Relaxed structures from a DFT study of an O vacancy near the interface of amorphous HfO2 on amorphous InGa3Zn2O8

They can include metastable forms and reference structures, such as a clean host or a free molecule. Learned potentials proposed many of the starting structures, and made any amorphous part.

A periodic cell (Ga30Hf40In10O159Zn20, charge +1, net moment 1 μB), relaxed in HSE06:
259
Lattice="11 0 0 0 11 0 0 0 25.96" pbc="T T T"
O 6.34 8.322 0.024
Ga 0.865 4.841 0.206
O 0.644 1.364 0.392
Ga 1.812 9.305 0.569
O 4.292 10.975 0.64
O 4.496 5.728 0.712
O 0.59 7.952 0.745
O 3.48 8.444 0.889
Zn 4.731 1.87 1.03
O 10.271 5.823 0.974
In 9.782 2.475 1.159
O 7.693 10.08 1.23
O 7.215 5.77 1.609
Zn 7.278 0.926 1.676
O 1.831 5.473 1.69
Zn 7.053 7.836 1.784
In 9.723 9.84 1.851
O 0.983 10.327 1.912
Zn 5.703 4.571 2.083
Ga 4.507 9.763 2.083
Ga 1.388 1.268 2.15
O 3.132 2.006 2.202
O 6.191 2.61 2.163
Ga 0.51 6.74 2.265
O 8.982 7.824 2.3
O 0.584 3.025 2.411
In 3.461 6.76 2.443
O 9.349 0.87 2.483
Ga 8.885 5.575 2.53
O 8.897 3.706 2.615
Zn 2.63 3.824 2.733
O 5.232 8.056 2.849
O 5.746 0.039 2.983
O 1.704 7.85 3.109
O 4.231 4.921 3.367
O 3.308 10.149 3.429
O 10.567 5.799 3.564
Zn 4.026 0.973 3.731
Zn 7.532 2.84 3.661
Ga 1.477 9.645 3.717
Ga 0.16 4.076 3.912
O 10.265 9.636 3.976
O 1.155 0.727 4.061
O 8.118 6.079 4.239
In 10.072 0.793 4.518
In 9.028 7.956 4.479
Ga 6.73 10.656 4.464
O 1.896 4.298 4.568
Ga 5.435 7.882 4.71
O 7.082 8.893 4.676
O 8.003 0.983 4.931
O 3.464 6.92 4.864
O 10.266 2.953 5.053
O 6.567 3.588 5.092
Ga 3.463 5.08 5.163
O 3.657 1.946 5.286
Ga 7.202 5.207 5.542
O 1.592 9.297 5.567
O 5.883 6.448 5.723
O 5.857 0.245 5.97
In 1.88 1.23 6.028
Ga 2.755 8.04 6.122
Zn 5.041 2.904 6.176
O 4.564 8.706 6.325
O 9.72 7.892 6.431
O 10.795 0.321 6.547
Zn 0.003 9.311 6.686
Ga 7.435 1.105 6.768
Ga 10.445 3.398 6.823
O 4.06 4.54 6.832
Ga 4.73 10.386 7.11
O 7.952 5.191 7.248
O 1.036 2.616 7.336
O 10.542 5.145 7.295
Zn 5.653 7.25 7.419
O 3.012 10.997 7.386
O 6.312 2.33 7.569
O 9.079 2.325 7.575
Ga 9.119 6.618 7.613
O 2.043 7.445 7.703
O 8.305 10.765 7.775
Ga 9.911 0.646 8.2
O 7.401 7.655 8.226
Zn 0.923 5.912 8.274
O 5.778 10.409 8.597
In 7.684 3.62 8.672
O 0.398 9.83 8.657
Ga 4.21 4.687 8.767
Ga 7.442 9.425 8.846
O 4.541 6.672 8.888
Ga 2.195 10.352 8.912
Zn 1.782 2.667 9.033
Zn 5.477 1.549 9.184
O 3.773 2.895 9.155
O 10.195 6.913 9.201
Ga 2.847 7.407 9.442
O 6.016 4.657 9.548
O 2.366 5.484 9.594
O 3.456 9.191 9.582
O 1.959 0.791 9.987
O 9.908 1.007 10.031
Ga 10.717 8.71 10.009
O 7.179 2.077 10.095
O 8.943 9.342 10.117
In 6.327 6.658 10.186
O 8.864 4.179 10.436
O 6.423 8.85 10.474
O 1.333 7.857 10.594
Ga 9.555 5.884 10.671
Ga 4.861 9.898 10.677
O 4.832 0.716 10.77
O 1.122 3.167 10.769
Ga 8.312 0.959 11.009
Zn 0.483 0.474 11.146
In 3.329 2.017 11.205
O 8.15 6.878 11.164
Ga 1.843 4.834 11.394
Zn 7.261 3.499 11.569
O 3.529 4.041 11.691
O 10.976 5.348 11.687
Ga 7.95 8.83 11.667
O 0.088 9.627 11.848
O 5.1 6.687 11.866
In 10.297 3.161 12.036
O 7.702 10.711 12.207
O 4.517 9.389 12.389
O 8.389 2.12 12.501
Ga 4.733 5.072 12.517
Ga 1.14 8.069 12.486
O 0.027 1.316 12.848
O 2.106 6.354 12.812
O 2.858 0.999 12.948
O 6.216 4.113 12.978
Zn 5.696 8.076 13.184
O 1.287 3.76 13.352
O 10.599 7.443 13.406
O 7.597 8.274 13.353
Zn 10.391 10.434 13.471
Zn 3.464 10.252 13.632
O 9.713 4.225 13.801
Hf 0.251 5.556 13.86
Hf 7.436 0.82 14.087
Hf 1.607 1.997 14.109
O 2.118 8.645 14.053
O 4.29 5.264 14.358
Zn 8.929 7.516 14.509
O 5.759 2.032 14.717
Hf 3.183 6.947 14.693
O 8.925 10.695 14.743
Hf 5.704 4.021 15.04
O 4.924 7.96 14.967
O 0.489 10.737 15.088
O 8.517 2.149 15.341
O 6.13 10.632 15.285
O 1.659 5.713 15.354
O 3.082 2.503 15.513
O 3.295 10.622 15.535
O 7.293 5.071 15.592
O 10.074 5.971 15.61
O 0.489 2.12 15.805
Hf 9.109 4.127 15.781
Hf 9.955 0.845 16.123
Hf 4.621 1.004 16.114
O 7.962 7.932 16.135
Hf 1.589 9.458 16.15
Hf 6.166 8.868 16.424
O 2.721 7.685 16.596
O 0.004 8.119 16.722
O 5.413 3.921 17.034
O 10.947 4.102 17.027
Hf 0.675 6.204 17.06
Hf 1.843 2.983 17.173
O 5.482 7.179 17.543
O 10.075 10.395 17.542
O 5.948 1.19 17.639
O 8.436 4.27 17.701
Hf 9.134 8.499 17.729
Hf 6.833 5.612 17.793
O 9.528 1.829 17.923
O 3.493 1.856 17.9
O 4.941 9.694 17.95
O 7.474 9.678 17.924
O 2.138 10.095 17.908
O 2.166 4.829 18.009
Hf 3.69 8.065 18.429
O 1.045 1.81 18.631
O 8.246 6.838 18.645
Hf 5.284 2.832 18.809
Hf 10.043 3.647 18.879
O 10.758 5.749 18.895
O 1.662 7.505 18.979
Hf 6.386 10.907 19.224
Hf 10.042 0.418 19.287
Hf 2.664 0.489 19.317
O 6.034 4.775 19.403
O 10.138 8.429 19.545
O 3.83 6.447 19.683
O 6.915 2.103 19.82
Hf 1.776 5.62 19.914
O 4.624 0.911 20.005
O 3.251 9.396 20.102
O 8.337 10.785 20.142
O 8.827 4.507 20.238
O 0.76 10.79 20.191
O 0.706 3.904 20.331
O 4.175 3.419 20.428
Hf 9.466 6.504 20.388
Hf 0.979 8.765 20.491
O 9.798 2.083 20.552
O 6.139 9.725 20.977
O 2.373 1.573 21.149
Hf 4.741 5.297 21.155
Hf 7.658 3.21 21.308
O 0.434 6.805 21.251
O 8.029 7.652 21.282
Hf 0.578 2.279 21.494
O 2.658 5.578 21.745
Hf 8.105 9.58 21.805
O 6.647 4.85 21.945
Hf 4.373 9.023 21.87
O 10.245 9.483 21.925
Hf 4.218 1.971 21.977
O 5.316 7.143 22.027
O 2.281 8.458 22.17
O 9.203 5.721 22.373
O 6.24 2.075 22.478
O 4.21 10.934 22.542
O 4.251 3.925 22.895
Hf 7.253 6.591 22.903
O 0.465 3.486 23.09
Hf 1.653 6.78 23.056
O 0.389 0.942 23.241
O 8.537 2.998 23.211
O 7.324 8.565 23.537
O 8.642 10.729 23.516
Hf 10.637 10.134 23.733
Hf 9.787 4.483 23.806
O 0.257 8.172 23.933
O 3.132 1.68 24.042
O 4.335 8.902 24.025
Hf 6.979 2.127 24.421
O 3.152 6.351 24.368
O 0.379 5.803 24.53
O 5.849 5.898 24.47
Hf 3.864 10.817 24.567
O 6.101 0.283 24.689
Hf 1.246 2.178 24.662
O 8.597 6.197 24.695
Hf 4.112 4.476 24.758
O 1.903 10.236 24.958
Hf 7.483 9.867 25.14
O 5.391 2.987 25.414
O 2.299 3.823 25.443
Hf 10.177 7.337 25.405
Hf 4.683 7.404 25.353
O 10.606 3.535 25.52
O 9.578 9.353 25.512
Zn 7.27 5.14 25.734
O 8.198 1.607 25.928

A periodic cell (Ga30Hf40In10O159Zn20, charge +1, net moment 1 μB), relaxed in HSE06:
259
Lattice="11 0 0 0 11 0 0 0 25.96" pbc="T T T"
O 8.204 1.794 0.022
Ga 0.888 4.85 0.139
O 6.09 8.439 0.14
O 0.67 1.397 0.427
Ga 1.766 9.387 0.553
O 4.458 5.696 0.718
O 4.263 10.998 0.653
O 0.462 8.093 0.8
O 10.246 5.856 0.871
O 3.376 8.449 0.908
Zn 4.769 1.869 1.051
In 9.821 2.523 1.181
O 7.763 10.018 1.171
Zn 7.338 0.877 1.624
O 1.801 5.52 1.633
O 7.209 5.831 1.587
Zn 7.04 7.919 1.802
In 9.78 9.829 1.82
O 1.025 10.38 1.948
Zn 5.694 4.604 2.009
O 6.189 2.655 2.143
Ga 4.51 9.76 2.063
Ga 1.415 1.296 2.178
O 3.154 2.035 2.213
Ga 0.48 6.778 2.22
O 8.964 7.807 2.344
O 0.599 3.053 2.422
O 9.352 0.876 2.466
Ga 8.86 5.637 2.54
In 3.424 6.774 2.493
O 8.908 3.762 2.613
Zn 2.627 3.856 2.721
O 5.79 0.046 2.931
O 5.2 8.06 2.86
O 1.675 7.854 3.122
O 4.226 4.939 3.365
O 3.341 10.154 3.446
O 10.563 5.822 3.515
Zn 7.51 2.889 3.612
Zn 4.04 0.982 3.73
Ga 1.499 9.655 3.727
Ga 0.145 4.106 3.91
O 10.274 9.648 3.965
O 1.165 0.749 4.084
O 8.126 6.083 4.272
Ga 6.733 10.665 4.443
In 10.072 0.797 4.506
In 9.024 7.977 4.493
O 1.886 4.332 4.556
Ga 5.424 7.887 4.72
O 7.067 8.898 4.667
O 8.011 0.968 4.936
O 3.451 6.924 4.875
O 10.265 2.966 5.047
O 6.586 3.576 5.102
Ga 3.463 5.08 5.166
O 3.661 1.959 5.282
Ga 7.195 5.205 5.553
O 1.594 9.303 5.578
O 5.87 6.444 5.725
O 5.845 0.243 5.949
In 1.884 1.249 6.037
Ga 2.745 8.038 6.138
Zn 5.048 2.907 6.174
O 4.556 8.7 6.338
O 9.711 7.904 6.445
O 10.791 0.329 6.558
Zn -0.001 9.322 6.691
Ga 7.425 1.099 6.756
Ga 10.438 3.403 6.817
O 4.059 4.537 6.836
Ga 4.727 10.388 7.103
O 1.037 2.637 7.336
O 7.939 5.192 7.264
O 10.534 5.153 7.285
O 3.011 0.004 7.39
Zn 5.643 7.242 7.425
O 6.306 2.318 7.573
O 9.077 2.333 7.577
Ga 9.113 6.617 7.618
O 2.036 7.432 7.713
O 8.292 10.766 7.779
Ga 9.894 0.655 8.198
O 7.391 7.652 8.232
Zn 0.916 5.898 8.28
O 5.769 10.403 8.595
In 7.676 3.612 8.675
O 0.399 9.809 8.664
Ga 4.204 4.676 8.774
Ga 7.434 9.421 8.849
O 4.532 6.661 8.897
Ga 2.189 10.346 8.908
Zn 1.769 2.665 9.039
Zn 5.466 1.538 9.188
O 3.763 2.886 9.162
O 10.186 6.898 9.213
Ga 2.837 7.395 9.454
O 6.008 4.646 9.56
O 2.356 5.471 9.606
O 3.443 9.181 9.585
O 1.944 0.782 9.986
O 9.896 0.996 10.032
Ga 10.71 8.694 10.012
O 7.168 2.068 10.101
O 8.935 9.33 10.122
In 6.319 6.649 10.192
O 8.854 4.169 10.444
O 6.413 8.843 10.48
O 1.322 7.833 10.609
Ga 9.545 5.872 10.683
Ga 4.848 9.887 10.676
O 4.819 0.705 10.776
O 1.115 3.156 10.778
Ga 8.303 0.953 11.014
Zn 0.47 0.453 11.142
In 3.312 2.003 11.21
O 8.14 6.87 11.178
Ga 1.835 4.817 11.409
Zn 7.249 3.493 11.569
O 3.524 4.023 11.708
O 10.955 5.324 11.713
Ga 7.94 8.823 11.673
O 5.09 6.664 11.873
O 0.075 9.602 11.861
In 10.285 3.151 12.056
O 7.696 10.703 12.212
O 4.497 9.365 12.384
O 8.375 2.113 12.508
Ga 4.731 5.05 12.533
Ga 1.12 8.039 12.499
O 0.004 1.296 12.841
O 2.094 6.325 12.828
O 2.833 0.974 12.944
O 6.232 4.115 12.996
Zn 5.681 8.059 13.177
O 1.275 3.727 13.362
O 10.585 7.407 13.433
O 7.583 8.268 13.364
Zn 10.381 10.426 13.473
Zn 3.444 10.231 13.622
O 9.71 4.188 13.856
Hf 0.244 5.519 13.887
Hf 7.426 0.815 14.09
Hf 1.581 1.956 14.12
O 2.1 8.614 14.067
O 4.299 5.238 14.38
Zn 8.914 7.488 14.509
O 5.741 2.028 14.735
Hf 3.176 6.917 14.705
O 8.921 10.686 14.742
O 4.922 7.929 14.966
Hf 5.734 4.015 15.059
O 0.509 10.765 15.082
O 6.123 10.617 15.256
O 8.49 2.132 15.364
O 1.661 5.676 15.372
O 3.048 2.447 15.527
O 3.281 10.587 15.524
O 7.332 5.043 15.638
O 10.089 5.93 15.652
O 0.438 2.159 15.801
Hf 9.137 4.083 15.848
Hf 9.949 0.838 16.121
Hf 4.612 0.964 16.121
Hf 1.582 9.44 16.143
O 7.962 7.864 16.153
Hf 6.171 8.856 16.395
O 2.714 7.663 16.602
O 0.002 8.1 16.721
O 5.414 3.982 17.056
O 10.954 4.087 17.103
Hf 0.68 6.184 17.077
Hf 1.837 2.958 17.186
O 10.101 10.38 17.525
O 5.987 1.239 17.6
O 5.498 7.213 17.573
Hf 9.142 8.484 17.726
O 8.448 4.287 17.793
Hf 6.842 5.632 17.806
O 3.517 1.838 17.894
O 9.553 1.837 17.918
O 7.495 9.684 17.865
O 4.935 9.755 17.856
O 2.165 10.031 17.912
O 2.177 4.813 18.008
Hf 3.69 8.091 18.429
O 1.079 1.738 18.622
O 8.257 6.846 18.701
Hf 5.309 2.841 18.8
Hf 10.044 3.653 18.946
O 10.759 5.754 18.933
O 1.666 7.509 19.003
Hf 6.419 10.928 19.155
Hf 2.732 0.442 19.301
Hf 10.086 0.417 19.264
O 6.089 4.776 19.44
O 10.144 8.424 19.543
O 3.829 6.423 19.641
O 6.951 2.162 19.815
Hf 1.791 5.613 19.904
O 4.684 0.92 19.976
O 3.324 9.412 20.091
O 8.35 10.811 20.093
O 0.795 10.783 20.201
O 0.772 3.861 20.305
O 4.192 3.407 20.421
Hf 9.476 6.549 20.438
O 9.87 2.062 20.524
O 8.954 4.541 20.457
Hf 0.975 8.769 20.503
O 6.133 9.696 20.803
O 2.446 1.489 21.135
Hf 4.735 5.294 21.136
Hf 7.585 3.28 21.346
O 0.409 6.781 21.291
O 8.065 7.68 21.341
Hf 0.657 2.21 21.441
O 2.667 5.567 21.727
Hf 8.048 9.629 21.75
Hf 4.447 9.032 21.878
O 10.244 9.472 21.904
Hf 4.252 1.964 21.98
O 6.635 4.922 21.988
O 5.252 7.122 21.99
O 2.317 8.44 22.104
O 6.257 2.055 22.471
O 4.344 10.931 22.566
O 9.097 5.858 22.785
O 4.272 3.919 22.887
O 0.595 3.436 23.035
Hf 7.14 6.735 22.958
Hf 1.691 6.786 23.04
O 0.392 0.952 23.219
O 8.534 2.95 23.204
O 6.819 8.797 23.26
O 8.615 10.644 23.503
Hf 9.91 4.317 23.708
Hf 10.66 10.143 23.703
O 0.38 8.218 23.941
O 3.204 1.659 24.018
O 4.16 8.855 24.041
Hf 6.99 1.949 24.422
O 3.131 6.274 24.371
O 0.356 5.799 24.477
O 5.848 5.963 24.512
Hf 3.934 10.79 24.58
Hf 1.323 2.099 24.674
O 6.181 0.155 24.764
Hf 4.161 4.438 24.761
O 8.232 7.397 24.871
O 1.901 10.362 24.967
Hf 7.553 9.566 25.086
Hf 10.203 7.373 25.336
O 5.476 2.948 25.36
O 2.334 3.787 25.432
Hf 4.553 7.402 25.409
O 10.653 3.511 25.467
O 9.708 9.492 25.491
Zn 7.481 5.576 25.666

A periodic cell (Ga30Hf40In10O159Zn20), relaxed in HSE06:
259
Lattice="11 0 0 0 11 0 0 0 25.96" pbc="T T T"
O 8.229 1.799 0
Ga 0.897 4.876 0.122
O 6.078 8.495 0.147
O 0.685 1.393 0.433
Ga 1.762 9.386 0.547
O 4.266 0.01 0.654
O 4.447 5.734 0.742
O 0.465 8.09 0.807
O 10.24 5.877 0.905
O 3.376 8.465 0.924
Zn 4.759 1.882 1.043
O 7.766 10.083 1.129
In 9.84 2.522 1.175
O 7.234 5.764 1.494
Zn 7.329 0.907 1.601
O 1.792 5.512 1.643
Zn 7.018 7.797 1.714
In 9.763 9.845 1.804
Zn 5.693 4.613 1.981
Ga 4.527 9.747 2.047
O 1.039 10.378 1.958
O 6.204 2.648 2.136
Ga 1.424 1.287 2.179
O 3.16 2.031 2.227
Ga 0.483 6.779 2.227
O 8.915 7.818 2.309
O 0.61 3.039 2.445
O 9.361 0.89 2.473
Ga 8.866 5.634 2.493
In 3.428 6.768 2.476
O 8.942 3.759 2.626
Zn 2.611 3.852 2.723
O 5.792 0.038 2.936
O 5.213 8.034 2.854
O 1.684 7.84 3.135
O 4.226 4.92 3.365
O 10.55 5.838 3.533
O 3.364 10.134 3.452
Zn 7.522 2.895 3.597
Zn 4.054 0.967 3.725
Ga 1.523 9.645 3.717
Ga 0.124 4.111 3.905
O 10.252 9.636 3.954
O 1.171 0.731 4.094
O 8.09 6.078 4.224
Ga 6.735 10.652 4.441
In 10.075 0.786 4.498
In 9.003 7.966 4.461
O 1.87 4.333 4.568
Ga 5.426 7.87 4.71
O 7.059 8.89 4.703
O 8.016 0.946 4.946
O 3.459 6.913 4.879
O 10.263 2.959 5.051
O 6.604 3.559 5.104
Ga 3.458 5.068 5.158
O 3.669 1.95 5.279
Ga 7.199 5.199 5.534
O 1.592 9.291 5.574
O 5.874 6.433 5.729
O 5.843 0.236 5.951
In 1.89 1.243 6.03
Ga 2.744 8.027 6.133
Zn 5.056 2.9 6.163
O 4.554 8.688 6.345
O 9.7 7.887 6.424
O 10.786 0.316 6.56
Zn 10.984 9.311 6.668
Ga 7.422 1.085 6.753
Ga 10.442 3.392 6.816
O 4.059 4.525 6.833
Ga 4.728 10.377 7.101
O 7.946 5.183 7.248
O 1.04 2.624 7.335
O 10.537 5.14 7.292
Zn 5.643 7.238 7.421
O 3.012 10.996 7.388
O 6.307 2.308 7.573
O 9.081 2.325 7.583
Ga 9.116 6.607 7.607
O 2.038 7.421 7.713
O 8.286 10.758 7.789
Ga 9.892 0.644 8.196
O 7.39 7.64 8.239
Zn 0.92 5.888 8.278
O 5.762 10.389 8.601
In 7.678 3.604 8.667
O 0.397 9.792 8.658
Ga 4.208 4.668 8.765
O 4.533 6.653 8.898
Ga 7.433 9.411 8.854
Ga 2.185 10.334 8.901
Zn 1.772 2.654 9.036
Zn 5.465 1.534 9.189
O 3.766 2.88 9.165
O 10.184 6.89 9.209
O 6.013 4.639 9.55
Ga 2.837 7.385 9.453
O 2.357 5.463 9.608
O 3.438 9.172 9.589
O 1.942 0.77 9.979
O 9.894 0.982 10.031
Ga 10.711 8.682 10.01
O 7.168 2.061 10.101
O 8.937 9.316 10.126
In 6.32 6.641 10.191
O 8.854 4.161 10.439
O 6.415 8.835 10.486
O 1.319 7.821 10.611
Ga 9.546 5.864 10.68
Ga 4.849 9.881 10.674
O 4.815 0.7 10.776
O 1.121 3.146 10.777
Ga 8.303 0.946 11.017
Zn 0.47 0.439 11.138
In 3.304 1.996 11.213
O 8.141 6.858 11.179
Ga 1.837 4.808 11.412
Zn 7.248 3.487 11.567
O 3.525 4.015 11.714
O 10.957 5.313 11.709
Ga 7.944 8.813 11.681
O 5.094 6.655 11.875
O 0.076 9.592 11.866
In 10.285 3.147 12.061
O 7.699 10.694 12.214
O 4.504 9.359 12.384
O 8.371 2.109 12.507
Ga 4.729 5.044 12.543
Ga 1.118 8.027 12.502
O 10.992 1.285 12.828
O 2.095 6.312 12.831
O 2.816 0.954 12.935
O 6.231 4.107 12.995
Zn 5.685 8.052 13.184
O 1.267 3.708 13.36
O 10.583 7.394 13.432
O 7.59 8.253 13.371
Zn 10.383 10.421 13.477
Zn 3.442 10.219 13.62
O 9.706 4.187 13.854
Hf 0.247 5.509 13.892
Hf 7.421 0.809 14.098
Hf 1.565 1.93 14.124
O 2.096 8.604 14.066
O 4.304 5.234 14.388
Zn 8.913 7.466 14.53
O 5.731 2.024 14.743
Hf 3.176 6.915 14.718
O 8.927 10.686 14.744
O 4.923 7.924 14.97
Hf 5.745 4.012 15.068
O 0.529 10.793 15.079
O 6.127 10.612 15.252
O 8.474 2.128 15.365
O 1.661 5.671 15.378
O 3.025 2.42 15.524
O 3.283 10.571 15.518
O 7.342 5.039 15.633
O 10.09 5.926 15.65
O 0.397 2.196 15.782
Hf 9.147 4.073 15.855
Hf 9.945 0.843 16.128
Hf 4.607 0.951 16.131
O 7.964 7.856 16.172
Hf 1.579 9.442 16.155
Hf 6.172 8.855 16.41
O 2.71 7.668 16.606
O 10.997 8.1 16.725
O 5.409 3.996 17.058
O 10.957 4.1 17.111
Hf 0.681 6.187 17.093
Hf 1.829 2.965 17.181
O 10.117 10.382 17.524
O 5.985 1.251 17.593
O 5.5 7.222 17.585
O 8.45 4.293 17.786
Hf 6.85 5.638 17.821
Hf 9.142 8.486 17.75
O 4.935 9.773 17.836
O 9.546 1.844 17.914
O 3.516 1.851 17.893
O 7.5 9.698 17.866
O 2.186 10.035 17.908
O 2.177 4.818 18.012
Hf 3.686 8.107 18.448
O 1.074 1.725 18.578
O 8.245 6.852 18.723
Hf 5.297 2.847 18.804
O 10.754 5.765 18.942
Hf 10.051 3.663 18.956
O 1.666 7.52 19.011
Hf 6.437 10.957 19.162
Hf 2.731 0.45 19.312
Hf 10.108 0.429 19.265
O 6.107 4.767 19.453
O 3.831 6.425 19.642
O 10.134 8.422 19.558
O 6.945 2.148 19.805
Hf 1.794 5.627 19.917
O 4.678 0.935 19.973
O 3.344 9.421 20.099
O 8.37 10.82 20.093
O 0.813 10.775 20.18
O 0.776 3.871 20.303
O 4.195 3.422 20.428
O 8.937 4.541 20.433
O 9.898 2.07 20.51
Hf 9.466 6.544 20.482
Hf 0.967 8.774 20.533
O 6.141 9.717 20.781
O 2.422 1.527 21.128
Hf 4.736 5.311 21.157
Hf 7.557 3.302 21.332
O 0.409 6.781 21.294
O 8.058 7.691 21.37
Hf 0.64 2.254 21.496
O 2.667 5.584 21.739
Hf 8.046 9.632 21.751
Hf 4.486 9.046 21.905
O 10.283 9.477 21.904
Hf 4.232 1.986 21.995
O 6.634 4.944 22.008
O 5.251 7.131 21.989
O 2.315 8.442 22.116
O 6.234 2.102 22.477
O 4.342 10.957 22.563
O 9.114 5.864 22.722
O 4.26 3.944 22.893
Hf 7.139 6.753 23.025
O 8.566 2.904 23.113
O 0.566 3.459 23.083
Hf 1.667 6.793 23.059
O 0.404 0.96 23.233
O 6.731 8.862 23.22
O 8.64 10.617 23.496
Hf 10.684 10.147 23.719
Hf 9.798 4.342 23.761
O 3.194 1.68 24.011
O 0.371 8.219 23.964
O 4.149 8.885 24.049
Hf 6.995 2.037 24.428
O 3.082 6.31 24.41
O 0.312 5.815 24.49
O 5.785 6.01 24.5
Hf 3.936 10.821 24.58
O 6.179 0.236 24.748
Hf 1.313 2.143 24.685
Hf 4.17 4.491 24.762
O 8.253 7.574 24.758
O 1.903 10.36 24.964
Hf 7.562 9.615 25.072
O 5.459 2.998 25.391
O 2.354 3.812 25.442
Hf 4.566 7.427 25.399
Hf 10.167 7.39 25.351
O 10.693 3.515 25.493
O 9.75 9.545 25.528
Zn 7.662 5.149 25.61
